Relaxed structures: SrSn0.25Ge0.75O3/SrHf0.25Ge0.75O3 on SrHf0.25Ge0.75O3(001)

Each layer is strained to the substrate's lattice, and an alloy is one ordered cell. In a superlattice, the layers' middles were held while the interfaces relaxed.

Bulk SrSn0.25Ge0.75O3, strained in its (001) plane, started from a⁻a⁻c⁻ tilts (SrSn0.25Ge0.75O3), relaxed in r2SCAN:
{"group": "P4/m", "cell": {"a": 5.478, "c": 7.768}, "sites": [["Ge", "1b", 0, 0, 0.5], ["Ge", "1c", 0.5, 0.5, 0], ["Ge", "1d", 0.5, 0.5, 0.5], ["O", "2g", 0, 0, 0.262], ["O", "2h", 0.5, 0.5, 0.2553], ["O", "4j", 0.2238, 0.2974, 0], ["O", "4k", 0.2429, 0.7426, 0.5], ["Sn", "1a", 0, 0, 0], ["Sr", "4i", 0, 0.5, 0.2605]]}

A superlattice of the two layers (18 Ge, 3 Hf, 72 O, 3 Sn and 24 Sr atoms), relaxed in r2SCAN:
120
Lattice="5.478 0 0 0 5.478 0 -0.0008 -0.0011 46.6721" pbc="T T T"
O 3.897 1.287 0.006
O 1.29 1.578 0.005
Ge 2.739 2.738 0.007
O 4.189 3.894 0.006
O 1.581 4.186 0.005
Hf 5.477 5.477 0.004
O 2.738 2.736 2.006
Sr 5.477 2.739 2.041
Sr 2.738 5.477 2.041
O 0 5.476 2.056
Ge 0 -0.001 3.898
O 1.401 1.337 3.899
O 4.14 1.401 3.897
Ge 2.739 2.738 3.898
O 1.337 4.075 3.898
O 4.076 4.139 3.897
O 5.477 -0.001 5.74
Sr 2.739 0 5.755
Sr 0 2.739 5.755
O 2.74 2.738 5.789
Hf 0 0 7.791
O 3.897 1.29 7.792
O 1.29 1.58 7.79
Ge 2.739 2.739 7.791
O 4.188 3.897 7.792
O 1.58 4.188 7.79
O 0.001 0 9.843
Sr 2.739 0 9.828
Sr 0 2.739 9.828
O 2.738 2.739 9.794
Ge 0 0 11.686
O 1.401 1.338 11.687
O 4.14 1.401 11.686
Ge 2.739 2.739 11.686
O 1.338 4.077 11.687
O 4.077 4.14 11.686
Sr 2.739 0 13.545
O 5.477 0 13.53
Sr 0 2.739 13.545
O 2.74 2.739 13.578
Hf 0 0 15.583
O 3.897 1.289 15.583
O 1.289 1.581 15.582
Ge 2.739 2.739 15.581
O 4.188 3.896 15.583
O 1.581 4.188 15.582
O 0 0 17.636
Sr 2.739 0 17.62
Sr 0 2.739 17.62
O 2.738 2.739 17.587
Ge 0 0 19.482
O 1.406 1.332 19.477
O 4.145 1.406 19.476
Ge 2.739 2.739 19.478
O 1.332 4.071 19.477
O 4.071 4.145 19.476
Sr 2.739 0 21.339
O 5.477 0 21.331
Sr 0 2.739 21.34
O 2.739 2.739 21.38
Sn 0 0 23.365
O 3.847 1.224 23.365
O 1.224 1.63 23.364
Ge 2.739 2.739 23.363
O 4.253 3.847 23.365
O 1.63 4.253 23.363
O 2.738 2.739 25.349
O 0 -0.001 25.401
Sr 2.739 -0.001 25.389
Sr 0 2.738 25.39
O 4.149 1.411 27.25
O 4.066 4.149 27.25
Ge 0 -0.001 27.25
O 1.411 1.328 27.251
Ge 2.739 2.738 27.25
O 1.328 4.066 27.251
Sr 2.739 -0.001 29.111
O 5.477 0 29.1
Sr 0 2.738 29.111
O 2.74 2.738 29.152
Sn 0 -0.001 31.136
O 3.848 1.225 31.136
O 1.226 1.628 31.135
Ge 2.739 2.738 31.136
O 4.251 3.848 31.136
O 1.629 4.251 31.135
O 2.737 2.739 33.119
O 0 -0.001 33.171
Sr 2.738 -0.001 33.159
Sr 0 2.738 33.159
Ge -0.001 -0.001 35.02
O 1.41 1.33 35.02
O 4.147 1.409 35.019
Ge 2.738 2.738 35.02
O 1.33 4.067 35.021
O 4.067 4.147 35.019
Sr 2.739 -0.001 36.88
O 5.476 -0.001 36.869
Sr -0.001 2.738 36.88
O 2.739 2.738 36.92
Sn -0.001 -0.001 38.901
O 3.848 1.225 38.904
O 1.225 1.628 38.902
Ge 2.738 2.738 38.903
O 4.251 3.847 38.903
O 1.629 4.251 38.902
Sr -0.001 2.737 40.925
O 2.737 2.738 40.884
O 0 5.476 40.935
Sr 2.738 5.476 40.925
O 1.405 1.331 42.787
O 4.143 1.404 42.785
Ge 2.738 2.737 42.785
O 1.332 4.069 42.788
O 4.071 4.142 42.786
Ge -0.001 5.476 42.781
Sr 5.476 2.737 44.642
Sr 2.737 5.476 44.642
O 5.476 5.475 44.625
O 2.739 2.734 44.675
